Relaxed surfaces of TeY2Si2Mg2 (R-3m)

Miller indices refer to the conventional cell with roughly a = 4.3 Å, c = 32.3 Å. A slab's termination, or an adsorbate's site, needn't be the most stable one. Unless it was free, the lattice is the bulk crystal's, which may come from another functional.

A (01-15) slab (6 Mg, 6 Si, 3 Te and 6 Y atoms), relaxed in RPBE:
21
Lattice="4.38 0 0 2.19 12.5155 0 0 0 23.8866" pbc="T T F"
Mg 4.38 3.78 7.868
Si 2.19 2.333 8.175
Te 4.38 10.555 8.573
Y 4.38 0.458 8.696
Si 4.38 6.339 9.004
Y 2.19 8.214 8.96
Mg 2.19 4.868 9.661
Mg 2.19 1.973 10.87
Si 4.38 0.489 11.552
Te 2.19 8.683 11.943
Y 4.38 11.122 11.855
Y 4.38 6.245 12.032
Si 2.19 4.362 12.334
Mg 4.38 2.878 13.017
Mg 2.19 12.499 14.225
Y 2.19 9.152 14.927
Si 4.38 11.028 14.883
Y 2.19 4.393 15.191
Te 4.38 6.812 15.314
Si 4.38 2.519 15.711
Mg 2.19 1.072 16.018

A (01-15) slab with N added as an adsorbate (12 Mg, 1 N, 12 Si, 6 Te and 12 Y atoms, net moment 0.8 μB), relaxed in RPBE with the first 26 atoms held:
43
Lattice="8.7599 0 0 2.19 12.5155 0 0 0 23.8866" pbc="T T F"
Mg 4.38 3.78 6.618
Mg 8.76 3.78 6.618
Si 2.19 2.333 6.925
Si 6.57 2.333 6.925
Te 4.38 10.555 7.323
Te 8.76 10.555 7.323
Y 4.38 0.458 7.446
Y 8.76 0.458 7.446
Y 2.19 8.214 7.71
Y 6.57 8.214 7.71
Si 4.38 6.339 7.754
Si 8.76 6.339 7.754
Mg 2.19 4.868 8.411
Mg 6.57 4.868 8.411
Mg 2.19 1.973 9.62
Mg 6.57 1.973 9.62
Si 4.38 0.489 10.302
Si 8.76 0.489 10.302
Y 4.38 11.122 10.605
Y 8.76 11.122 10.605
Te 2.19 8.683 10.693
Te 6.57 8.683 10.693
Y 4.38 6.245 10.782
Y 8.76 6.245 10.782
Si 2.19 4.362 11.084
Si 6.57 4.362 11.084
Mg 8.762 2.883 11.748
Mg 4.375 2.893 11.769
Mg 4.509 0.027 12.967
Mg 8.623 0.024 12.969
Si 4.379 11.266 13.545
Si 8.755 10.975 13.706
Y 2.387 9.144 13.804
Y 6.363 9.147 13.8
Y 2.14 4.414 13.932
Y 6.605 4.385 13.934
Te 4.377 6.58 13.969
Te 8.753 6.82 14.056
Si 4.404 2.529 14.464
Si 8.732 2.498 14.457
N 4.373 9.783 14.506
Mg 2.201 1.199 14.786
Mg 6.557 1.016 14.896

A (01-15) slab with N added as an adsorbate (12 Mg, 1 N, 12 Si, 6 Te and 12 Y atoms, net moment 1 μB), relaxed in RPBE with the first 26 atoms held:
43
Lattice="8.7599 0 0 2.19 12.5155 0 0 0 23.8866" pbc="T T F"
Mg 4.38 3.78 6.618
Mg 8.76 3.78 6.618
Si 2.19 2.333 6.925
Si 6.57 2.333 6.925
Te 4.38 10.555 7.323
Te 8.76 10.555 7.323
Y 4.38 0.458 7.446
Y 8.76 0.458 7.446
Y 2.19 8.214 7.71
Y 6.57 8.214 7.71
Si 4.38 6.339 7.754
Si 8.76 6.339 7.754
Mg 2.19 4.868 8.411
Mg 6.57 4.868 8.411
Mg 2.19 1.973 9.62
Mg 6.57 1.973 9.62
Si 4.38 0.489 10.302
Si 8.76 0.489 10.302
Y 4.38 11.122 10.605
Y 8.76 11.122 10.605
Te 2.19 8.683 10.693
Te 6.57 8.683 10.693
Y 4.38 6.245 10.782
Y 8.76 6.245 10.782
Si 2.19 4.362 11.084
Si 6.57 4.362 11.084
Mg 4.38 2.884 11.77
Mg 8.762 2.922 11.759
Mg 6.573 12.476 12.924
Mg 2.183 12.354 12.979
Si 4.392 10.965 13.607
Si 8.744 10.956 13.609
Y 2.208 9.084 13.676
Y 6.552 9.099 13.674
N 8.763 3.481 13.829
Y 2.065 4.324 13.952
Y 6.7 4.314 13.958
Te 4.381 6.753 14.047
Te 8.756 6.87 14.11
Si 4.376 2.501 14.435
Mg 2.37 0.871 14.916
Mg 6.382 0.868 14.919
Si 8.756 2.02 14.854

A (01-15) slab with N added as an adsorbate (12 Mg, 1 N, 12 Si, 6 Te and 12 Y atoms), relaxed in RPBE with the first 26 atoms held:
43
Lattice="8.7599 0 0 2.19 12.5155 0 0 0 23.8866" pbc="T T F"
Mg 4.38 3.78 6.618
Mg 8.76 3.78 6.618
Si 2.19 2.333 6.925
Si 6.57 2.333 6.925
Te 4.38 10.555 7.323
Te 8.76 10.555 7.323
Y 4.38 0.458 7.446
Y 8.76 0.458 7.446
Y 2.19 8.214 7.71
Y 6.57 8.214 7.71
Si 4.38 6.339 7.754
Si 8.76 6.339 7.754
Mg 2.19 4.868 8.411
Mg 6.57 4.868 8.411
Mg 2.19 1.973 9.62
Mg 6.57 1.973 9.62
Si 4.38 0.489 10.302
Si 8.76 0.489 10.302
Y 4.38 11.122 10.605
Y 8.76 11.122 10.605
Te 2.19 8.683 10.693
Te 6.57 8.683 10.693
Y 4.38 6.245 10.782
Y 8.76 6.245 10.782
Si 2.19 4.362 11.084
Si 6.57 4.362 11.084
Mg 4.386 2.927 11.706
Mg 8.748 2.879 11.753
Mg 6.558 12.462 12.978
Mg 10.929 12.509 12.955
Si 8.756 10.959 13.595
Y 6.553 9.126 13.679
Y 2.202 9.159 13.672
Si 4.374 11.051 13.689
Y 6.61 4.498 13.901
Y 2.203 4.359 14.09
Te 4.37 6.802 14.081
Te 8.766 6.824 14.087
Si 4.497 2.436 14.401
Si 8.574 2.455 14.417
Mg 6.569 0.867 14.858
Mg 1.967 1.017 15.01
N 3.011 2.721 15.255

A (01-15) slab with N added as an adsorbate (12 Mg, 1 N, 12 Si, 6 Te and 12 Y atoms, net moment 1 μB), relaxed in RPBE with the first 26 atoms held:
43
Lattice="8.7599 0 0 2.19 12.5155 0 0 0 23.8866" pbc="T T F"
Mg 4.38 3.78 6.618
Mg 8.76 3.78 6.618
Si 2.19 2.333 6.925
Si 6.57 2.333 6.925
Te 4.38 10.555 7.323
Te 8.76 10.555 7.323
Y 4.38 0.458 7.446
Y 8.76 0.458 7.446
Y 2.19 8.214 7.71
Y 6.57 8.214 7.71
Si 4.38 6.339 7.754
Si 8.76 6.339 7.754
Mg 2.19 4.868 8.411
Mg 6.57 4.868 8.411
Mg 2.19 1.973 9.62
Mg 6.57 1.973 9.62
Si 4.38 0.489 10.302
Si 8.76 0.489 10.302
Y 4.38 11.122 10.605
Y 8.76 11.122 10.605
Te 2.19 8.683 10.693
Te 6.57 8.683 10.693
Y 4.38 6.245 10.782
Y 8.76 6.245 10.782
Si 2.19 4.362 11.084
Si 6.57 4.362 11.084
Mg 4.381 2.937 11.701
Mg 8.758 2.846 11.776
Mg 6.572 12.364 13.029
Mg 10.939 12.47 12.992
Si 4.349 10.938 13.585
Si 8.78 10.92 13.582
Y 2.208 9.103 13.655
Y 6.543 9.098 13.664
Y 2.06 4.497 13.921
Y 6.687 4.492 13.92
Te 4.374 6.737 14.05
Te 8.748 6.84 14.124
Si 8.748 2.416 14.512
Si 4.365 2.809 14.513
Mg 6.447 0.935 14.836
Mg 2.298 0.951 14.838
N 4.372 1.076 14.772

A (01-15) slab with N added as an adsorbate (12 Mg, 1 N, 12 Si, 6 Te and 12 Y atoms, net moment 1 μB), relaxed in RPBE with the first 26 atoms held:
43
Lattice="8.7599 0 0 2.19 12.5155 0 0 0 23.8866" pbc="T T F"
Mg 4.38 3.78 6.618
Mg 8.76 3.78 6.618
Si 2.19 2.333 6.925
Si 6.57 2.333 6.925
Te 4.38 10.555 7.323
Te 8.76 10.555 7.323
Y 4.38 0.458 7.446
Y 8.76 0.458 7.446
Y 2.19 8.214 7.71
Y 6.57 8.214 7.71
Si 4.38 6.339 7.754
Si 8.76 6.339 7.754
Mg 2.19 4.868 8.411
Mg 6.57 4.868 8.411
Mg 2.19 1.973 9.62
Mg 6.57 1.973 9.62
Si 4.38 0.489 10.302
Si 8.76 0.489 10.302
Y 4.38 11.122 10.605
Y 8.76 11.122 10.605
Te 2.19 8.683 10.693
Te 6.57 8.683 10.693
Y 4.38 6.245 10.782
Y 8.76 6.245 10.782
Si 2.19 4.362 11.084
Si 6.57 4.362 11.084
Mg 4.39 2.891 11.762
Mg 8.778 2.901 11.764
Mg 8.68 0.118 12.938
Mg 4.552 0.08 13.048
Si 4.087 10.977 13.501
Y 2.03 8.968 13.637
Si 8.85 11.054 13.604
Y 6.442 9.464 13.805
Y 6.622 4.365 13.948
Y 2.244 4.374 13.956
Te 4.417 6.845 14.075
Te 8.713 6.771 14.095
N 5.497 11.453 14.44
Si 4.465 2.541 14.466
Si 8.883 2.452 14.494
Mg 2.396 0.905 14.848
Mg 6.653 1.085 14.894
